Relaxed structures: P63/mmc V2AlC(0001) on Cmcm TlI(010)

13 cells of V2AlC(0001) on 4 of TlI(010), with [2-750] along [001]; the film is strained by +2.1% and +0.5% in the plane and −0.8% along its normal. The learned potential PET-MAD placed the film on the substrate, for up to three pairs of terminations. DFT then relaxed up to 6 Å on each side of the interface, with the rest of the substrate held and the rest of the film rigid, and the same atoms of each slab alone.

The interface (26 Al, 26 C, 24 I, 24 Tl and 52 V atoms), relaxed in r2SCAN+rVV10:
152
Lattice="0 10.4305 0 -9.1852 -5.2152 0 0 0 43.2" pbc="T T F"
Tl -6.891 -1.316 6.8
Tl -6.891 3.899 6.8
Tl -2.299 3.899 6.8
Tl -2.299 9.114 6.8
I -4.598 1.3 7.159
I -0.006 1.3 7.159
I -4.598 6.515 7.159
I -0.006 6.515 7.159
I -6.882 -1.299 10.111
I -2.289 -1.299 10.111
I -6.882 3.916 10.111
I -2.289 3.916 10.111
Tl -4.592 1.306 10.473
Tl 0.001 1.306 10.473
Tl -4.592 6.521 10.473
Tl 0.001 6.521 10.473
Tl -4.593 -1.304 13.212
Tl -4.593 3.911 13.212
Tl 0 3.911 13.212
Tl 0 9.127 13.212
I -6.889 -3.911 13.61
I -6.889 1.304 13.61
I -2.296 1.304 13.61
I -2.296 6.519 13.61
I -4.593 -1.304 16.533
I -4.593 3.911 16.533
I 0 3.911 16.533
I 0 9.127 16.533
Tl -6.889 -3.911 16.932
Tl -6.889 1.304 16.932
Tl -2.296 1.304 16.932
Tl -2.296 6.519 16.932
Tl -2.183 3.944 19.455
Tl -6.752 3.912 19.645
Tl -2.223 9.137 19.576
I -9.156 -3.825 19.844
Tl -6.798 -1.262 19.765
I -4.487 6.562 19.885
I -4.535 1.336 19.96
I -9.155 1.318 20.157
Tl -5.379 4.46 22.739
Tl -2.366 8.71 22.809
Tl -5.69 -1.895 22.992
Tl -8.775 -1.584 22.977
I -2.605 1.508 23.297
I -8.43 5.369 23.277
I -6.803 1.541 23.382
I -2.357 5.526 23.365
V -0.616 1.62 25.433
V -4.862 -2.376 25.542
V -2.743 -0.357 25.507
V -9.095 4.028 25.518
V -4.131 5.223 25.512
V -6.967 6.041 25.492
V -2.011 7.244 25.513
V -7.671 -1.605 25.587
V -5.57 0.385 25.557
V -8.376 1.203 25.564
V -3.448 2.418 25.599
V -6.237 3.196 25.555
V -1.274 4.415 25.563
C -8.619 -4.796 26.572
C -6.491 -2.804 26.606
C -4.365 -0.784 26.601
C -7.199 0.018 26.622
C -2.245 1.222 26.61
C -5.095 2.015 26.618
C -7.908 2.83 26.584
C -0.134 3.203 26.612
C -2.953 4.037 26.6
C -5.786 4.833 26.57
C -0.851 6.031 26.604
C -3.655 6.836 26.566
C -1.554 8.866 26.565
V -8.145 -3.208 27.711
V -6.018 -1.195 27.732
V -8.854 -0.381 27.73
V -1.066 0.027 27.7
V -3.914 0.818 27.724
V -6.732 1.63 27.739
V -1.771 2.827 27.712
V -4.611 3.653 27.719
V -7.427 4.439 27.7
V -2.492 5.65 27.724
V -5.309 6.435 27.701
V -0.379 7.653 27.703
V -3.186 8.448 27.703
Al -4.834 -2.38 29.861
Al -7.66 -1.578 29.861
Al -2.714 -0.374 29.861
Al -5.541 0.428 29.861
Al -8.367 1.231 29.861
Al -0.595 1.632 29.861
Al -3.421 2.434 29.861
Al -6.247 3.236 29.861
Al -9.073 4.039 29.861
Al -1.301 4.44 29.861
Al -4.128 5.242 29.861
Al -6.954 6.045 29.861
Al -2.008 7.248 29.861
V -8.137 -3.183 31.999
V -6.017 -1.178 31.999
V -8.844 -0.375 31.999
V -1.071 0.026 31.999
V -3.898 0.828 31.999
V -6.724 1.631 31.999
V -1.778 2.834 31.999
V -4.604 3.637 31.999
V -7.43 4.439 31.999
V -2.485 5.642 31.999
V -5.311 6.445 31.999
V -0.365 7.648 31.999
V -3.191 8.451 31.999
C -8.609 -4.788 33.113
C -6.489 -2.783 33.113
C -4.37 -0.777 33.113
C -7.196 0.026 33.113
C -2.25 1.229 33.113
C -5.076 2.031 33.113
C -7.902 2.834 33.113
C -0.13 3.235 33.113
C -2.956 4.037 33.113
C -5.783 4.84 33.113
C -0.837 6.043 33.113
C -3.663 6.846 33.113
C -1.543 8.851 33.113
V -4.841 -2.384 34.222
V -7.668 -1.582 34.222
V -2.722 -0.378 34.222
V -5.548 0.424 34.222
V -8.374 1.226 34.222
V -0.602 1.628 34.222
V -3.428 2.43 34.222
V -6.254 3.232 34.222
V -9.081 4.035 34.222
V -1.308 4.436 34.222
V -4.135 5.238 34.222
V -6.961 6.04 34.222
V -2.015 7.244 34.222
Al -8.139 -3.186 36.415
Al -6.02 -1.18 36.415
Al -8.846 -0.378 36.415
Al -1.074 0.023 36.415
Al -3.9 0.826 36.415
Al -6.726 1.628 36.415
Al -1.78 2.831 36.415
Al -4.606 3.634 36.415
Al -7.433 4.436 36.415
Al -2.487 5.64 36.415
Al -5.313 6.442 36.415
Al -0.367 7.645 36.415
Al -3.193 8.448 36.415

The strained slab of P63/mmc V2AlC(0001) alone (26 Al, 26 C and 52 V atoms), relaxed in r2SCAN+rVV10:
104
Lattice="0 10.4305 0 -9.1852 -5.2152 0 0 0 24" pbc="T T F"
V -4.851 -2.395 6.563
V -7.677 -1.592 6.563
V -2.731 -0.389 6.563
V -5.557 0.413 6.563
V -8.383 1.216 6.563
V -0.611 1.617 6.563
V -3.437 2.419 6.563
V -6.264 3.222 6.563
V -9.09 4.024 6.563
V -1.318 4.425 6.563
V -4.144 5.228 6.563
V -6.97 6.03 6.563
V -2.024 7.233 6.563
C -8.613 -4.793 7.581
C -6.493 -2.788 7.581
C -4.373 -0.782 7.581
C -7.2 0.021 7.581
C -2.254 1.224 7.581
C -5.08 2.027 7.581
C -7.906 2.829 7.581
C -0.134 3.23 7.581
C -2.96 4.032 7.581
C -5.787 4.835 7.581
C -0.841 6.038 7.581
C -3.667 6.841 7.581
C -1.547 8.846 7.581
V -8.137 -3.182 8.72
V -6.018 -1.176 8.72
V -8.844 -0.373 8.72
V -1.072 0.028 8.72
V -3.898 0.83 8.72
V -6.724 1.632 8.72
V -1.778 2.836 8.72
V -4.605 3.638 8.72
V -7.431 4.441 8.72
V -2.485 5.644 8.72
V -5.311 6.446 8.72
V -0.365 7.65 8.72
V -3.192 8.452 8.72
Al -4.834 -2.38 10.873
Al -7.66 -1.578 10.873
Al -2.715 -0.374 10.873
Al -5.541 0.428 10.873
Al -8.367 1.231 10.873
Al -0.595 1.632 10.873
Al -3.421 2.434 10.873
Al -6.247 3.236 10.873
Al -9.074 4.039 10.873
Al -1.302 4.44 10.873
Al -4.128 5.242 10.873
Al -6.954 6.045 10.873
Al -2.008 7.248 10.873
V -8.137 -3.183 13.011
V -6.018 -1.178 13.011
V -8.844 -0.375 13.011
V -1.072 0.026 13.011
V -3.898 0.828 13.011
V -6.724 1.631 13.011
V -1.778 2.834 13.011
V -4.604 3.636 13.011
V -7.431 4.439 13.011
V -2.485 5.642 13.011
V -5.311 6.445 13.011
V -0.365 7.648 13.011
V -3.191 8.45 13.011
C -8.609 -4.788 14.126
C -6.489 -2.783 14.126
C -4.37 -0.777 14.126
C -7.196 0.026 14.126
C -2.25 1.229 14.126
C -5.076 2.031 14.126
C -7.903 2.834 14.126
C -0.131 3.235 14.126
C -2.957 4.037 14.126
C -5.783 4.84 14.126
C -0.837 6.043 14.126
C -3.663 6.845 14.126
C -1.544 8.851 14.126
V -4.842 -2.384 15.234
V -7.668 -1.582 15.234
V -2.722 -0.378 15.234
V -5.548 0.424 15.234
V -8.374 1.226 15.234
V -0.602 1.627 15.234
V -3.428 2.43 15.234
V -6.255 3.232 15.234
V -9.081 4.034 15.234
V -1.309 4.436 15.234
V -4.135 5.238 15.234
V -6.961 6.04 15.234
V -2.015 7.244 15.234
Al -8.14 -3.186 17.427
Al -6.02 -1.18 17.427
Al -8.846 -0.378 17.427
Al -1.074 0.023 17.427
Al -3.9 0.826 17.427
Al -6.726 1.628 17.427
Al -1.781 2.831 17.427
Al -4.607 3.634 17.427
Al -7.433 4.436 17.427
Al -2.487 5.639 17.427
Al -5.313 6.442 17.427
Al -0.367 7.645 17.427
Al -3.194 8.448 17.427

The interface (26 Al, 26 C, 24 I, 24 Tl and 52 V atoms), relaxed in r2SCAN+rVV10:
152
Lattice="0 10.4305 0 -9.1852 -5.2152 0 0 0 44.8" pbc="T T F"
Tl -6.891 -1.316 7.244
Tl -6.891 3.899 7.244
Tl -2.299 3.899 7.244
Tl -2.299 9.114 7.244
I -4.598 1.3 7.602
I -0.006 1.3 7.602
I -4.598 6.515 7.602
I -0.006 6.515 7.602
I -6.882 -1.299 10.554
I -2.289 -1.299 10.554
I -6.882 3.916 10.554
I -2.289 3.916 10.554
Tl -4.592 1.306 10.916
Tl 0.001 1.306 10.916
Tl -4.592 6.521 10.916
Tl 0.001 6.521 10.916
Tl -4.593 -1.304 13.655
Tl -4.593 3.911 13.655
Tl 0 3.911 13.655
Tl 0 9.127 13.655
I -6.889 -3.911 14.054
I -6.889 1.304 14.054
I -2.296 1.304 14.054
I -2.296 6.519 14.054
I -4.593 -1.304 16.977
I -4.593 3.911 16.977
I 0 3.911 16.977
I 0 9.127 16.977
Tl -6.889 -3.911 17.375
Tl -6.889 1.304 17.375
Tl -2.296 1.304 17.375
Tl -2.296 6.519 17.375
Tl -6.866 -1.298 20.02
Tl -2.274 3.911 19.976
Tl -6.84 3.925 20.103
Tl -2.273 9.13 20.136
I -9.149 -3.942 20.382
I -9.157 1.343 20.367
I -4.581 1.313 20.418
I -4.575 6.521 20.42
I -2.254 3.987 23.25
I -6.686 -1.366 23.338
I -2.01 9.128 23.581
Tl -9.139 -3.684 23.74
Tl -8.931 1.222 23.746
Tl -4.277 6.662 23.749
Tl -4.418 1.296 23.818
I -6.652 4.233 23.934
Al -4.903 -1.039 26.836
Al -2.815 1.026 26.808
Al -5.694 1.682 26.828
Al -0.665 2.986 26.834
Al -3.477 3.763 26.845
Al -6.349 4.555 26.78
Al -1.356 5.769 26.816
Al -4.211 6.601 26.796
Al -2.09 8.569 26.768
Al -9.172 -4.964 26.857
Al -7.075 -3.035 26.852
Al -7.784 -0.219 26.865
Al -8.447 2.49 26.852
V -5.405 -2.655 28.949
V -3.268 -0.642 28.926
V -6.81 2.957 28.921
V -1.862 4.168 28.947
V -4.691 4.98 28.919
V -7.515 5.769 28.932
V -2.574 6.974 28.932
V -0.456 8.976 28.918
V -8.229 -1.858 28.97
V -6.099 0.146 28.963
V -8.929 0.948 28.981
V -1.159 1.369 28.963
V -3.993 2.155 28.951
C -1.629 -0.251 30.045
C -5.168 3.366 30.041
C -7.993 4.159 30.036
C -3.05 5.368 30.049
C -5.87 6.168 30.049
C -3.749 8.177 30.043
C -8.696 -3.466 30.066
C -6.578 -1.46 30.067
C -4.455 0.548 30.059
C -7.28 1.358 30.066
C -2.346 2.563 30.062
C -0.222 4.559 30.08
C -0.928 7.377 30.052
V -9.17 -5.074 31.16
V -7.05 -3.069 31.169
V -4.925 -1.059 31.164
V -7.754 -0.255 31.179
V -2.813 0.947 31.165
V -5.64 1.76 31.166
V -8.465 2.564 31.163
V -0.698 2.955 31.176
V -3.527 3.763 31.161
V -6.345 4.56 31.152
V -1.407 5.769 31.169
V -4.226 6.569 31.16
V -2.105 8.575 31.156
Al -5.413 -2.67 33.294
Al -8.239 -1.868 33.294
Al -3.293 -0.664 33.294
Al -6.119 0.138 33.294
Al -8.945 0.94 33.294
Al -1.173 1.341 33.294
Al -3.999 2.144 33.294
Al -6.826 2.946 33.294
Al -1.88 4.15 33.294
Al -4.706 4.952 33.294
Al -7.532 5.754 33.294
Al -2.586 6.958 33.294
Al -0.467 8.964 33.294
V -9.174 -5.072 35.438
V -7.054 -3.067 35.438
V -4.934 -1.061 35.438
V -7.761 -0.258 35.438
V -2.815 0.945 35.438
V -5.641 1.748 35.438
V -8.467 2.55 35.438
V -0.695 2.951 35.438
V -3.521 3.753 35.438
V -6.347 4.556 35.438
V -1.401 5.759 35.438
V -4.228 6.562 35.438
V -2.108 8.567 35.438
C -8.703 -3.467 36.553
C -6.583 -1.461 36.553
C -1.637 -0.257 36.553
C -4.464 0.545 36.553
C -7.29 1.347 36.553
C -2.344 2.551 36.553
C -5.17 3.353 36.553
C -7.997 4.155 36.553
C -0.224 4.557 36.553
C -3.051 5.359 36.553
C -5.877 6.161 36.553
C -0.931 7.365 36.553
C -3.757 8.167 36.553
V -5.404 -2.663 37.592
V -8.231 -1.861 37.592
V -3.285 -0.657 37.592
V -6.111 0.145 37.592
V -8.937 0.947 37.592
V -1.165 1.349 37.592
V -3.991 2.151 37.592
V -6.817 2.953 37.592
V -1.872 4.157 37.592
V -4.698 4.959 37.592
V -7.524 5.761 37.592
V -2.578 6.965 37.592
V -0.459 8.971 37.592

The strained slab of P63/mmc V2AlC(0001) alone (26 Al, 26 C and 52 V atoms), relaxed in r2SCAN+rVV10:
104
Lattice="0 10.4305 0 -9.1852 -5.2152 0 0 0 24" pbc="T T F"
Al -9.152 -5.046 6.648
Al -7.033 -3.04 6.648
Al -4.913 -1.034 6.648
Al -7.739 -0.232 6.648
Al -2.793 0.972 6.648
Al -5.619 1.774 6.648
Al -8.446 2.576 6.648
Al -0.673 2.978 6.648
Al -3.5 3.78 6.648
Al -6.326 4.582 6.648
Al -1.38 5.786 6.648
Al -4.206 6.588 6.648
Al -2.087 8.594 6.648
V -5.39 -2.647 8.776
V -8.216 -1.845 8.775
V -3.27 -0.642 8.775
V -6.096 0.161 8.775
V -8.922 0.963 8.776
V -1.15 1.364 8.775
V -3.977 2.167 8.776
V -6.803 2.969 8.775
V -1.857 4.172 8.775
V -4.683 4.975 8.775
V -7.509 5.777 8.775
V -2.563 6.981 8.775
V -0.444 8.986 8.775
C -8.689 -3.453 9.888
C -6.569 -1.447 9.888
C -1.623 -0.243 9.888
C -4.449 0.559 9.888
C -7.276 1.361 9.888
C -2.33 2.565 9.888
C -5.156 3.367 9.888
C -7.982 4.17 9.888
C -0.21 4.571 9.888
C -3.036 5.373 9.888
C -5.862 6.176 9.888
C -0.917 7.379 9.888
C -3.743 8.181 9.888
V -9.163 -5.059 10.998
V -7.043 -3.053 10.998
V -4.923 -1.047 10.998
V -7.75 -0.245 10.998
V -2.804 0.959 10.998
V -5.63 1.761 10.998
V -8.456 2.563 10.998
V -0.684 2.964 10.998
V -3.51 3.767 10.998
V -6.336 4.569 10.998
V -1.391 5.773 10.998
V -4.217 6.575 10.998
V -2.097 8.581 10.998
Al -5.404 -2.663 13.126
Al -8.23 -1.86 13.126
Al -3.284 -0.657 13.126
Al -6.111 0.145 13.126
Al -8.937 0.948 13.126
Al -1.165 1.349 13.126
Al -3.991 2.151 13.126
Al -6.817 2.954 13.126
Al -1.871 4.157 13.126
Al -4.697 4.96 13.126
Al -7.524 5.762 13.126
Al -2.578 6.965 13.126
Al -0.458 8.971 13.126
V -9.165 -5.065 15.271
V -7.045 -3.059 15.271
V -4.926 -1.053 15.271
V -7.752 -0.251 15.271
V -2.806 0.953 15.271
V -5.632 1.755 15.271
V -8.458 2.558 15.271
V -0.686 2.959 15.271
V -3.512 3.761 15.271
V -6.339 4.563 15.271
V -1.393 5.767 15.271
V -4.219 6.569 15.271
V -2.099 8.575 15.271
C -8.694 -3.459 16.385
C -6.575 -1.453 16.385
C -1.629 -0.25 16.385
C -4.455 0.552 16.385
C -7.281 1.355 16.385
C -2.335 2.558 16.385
C -5.162 3.361 16.385
C -7.988 4.163 16.385
C -0.216 4.564 16.385
C -3.042 5.366 16.385
C -5.868 6.169 16.385
C -0.922 7.372 16.385
C -3.748 8.175 16.385
V -5.396 -2.656 17.425
V -8.222 -1.853 17.425
V -3.276 -0.65 17.425
V -6.102 0.153 17.425
V -8.928 0.955 17.425
V -1.156 1.356 17.425
V -3.983 2.159 17.425
V -6.809 2.961 17.425
V -1.863 4.164 17.425
V -4.689 4.967 17.425
V -7.515 5.769 17.425
V -2.57 6.973 17.425
V -0.45 8.978 17.425
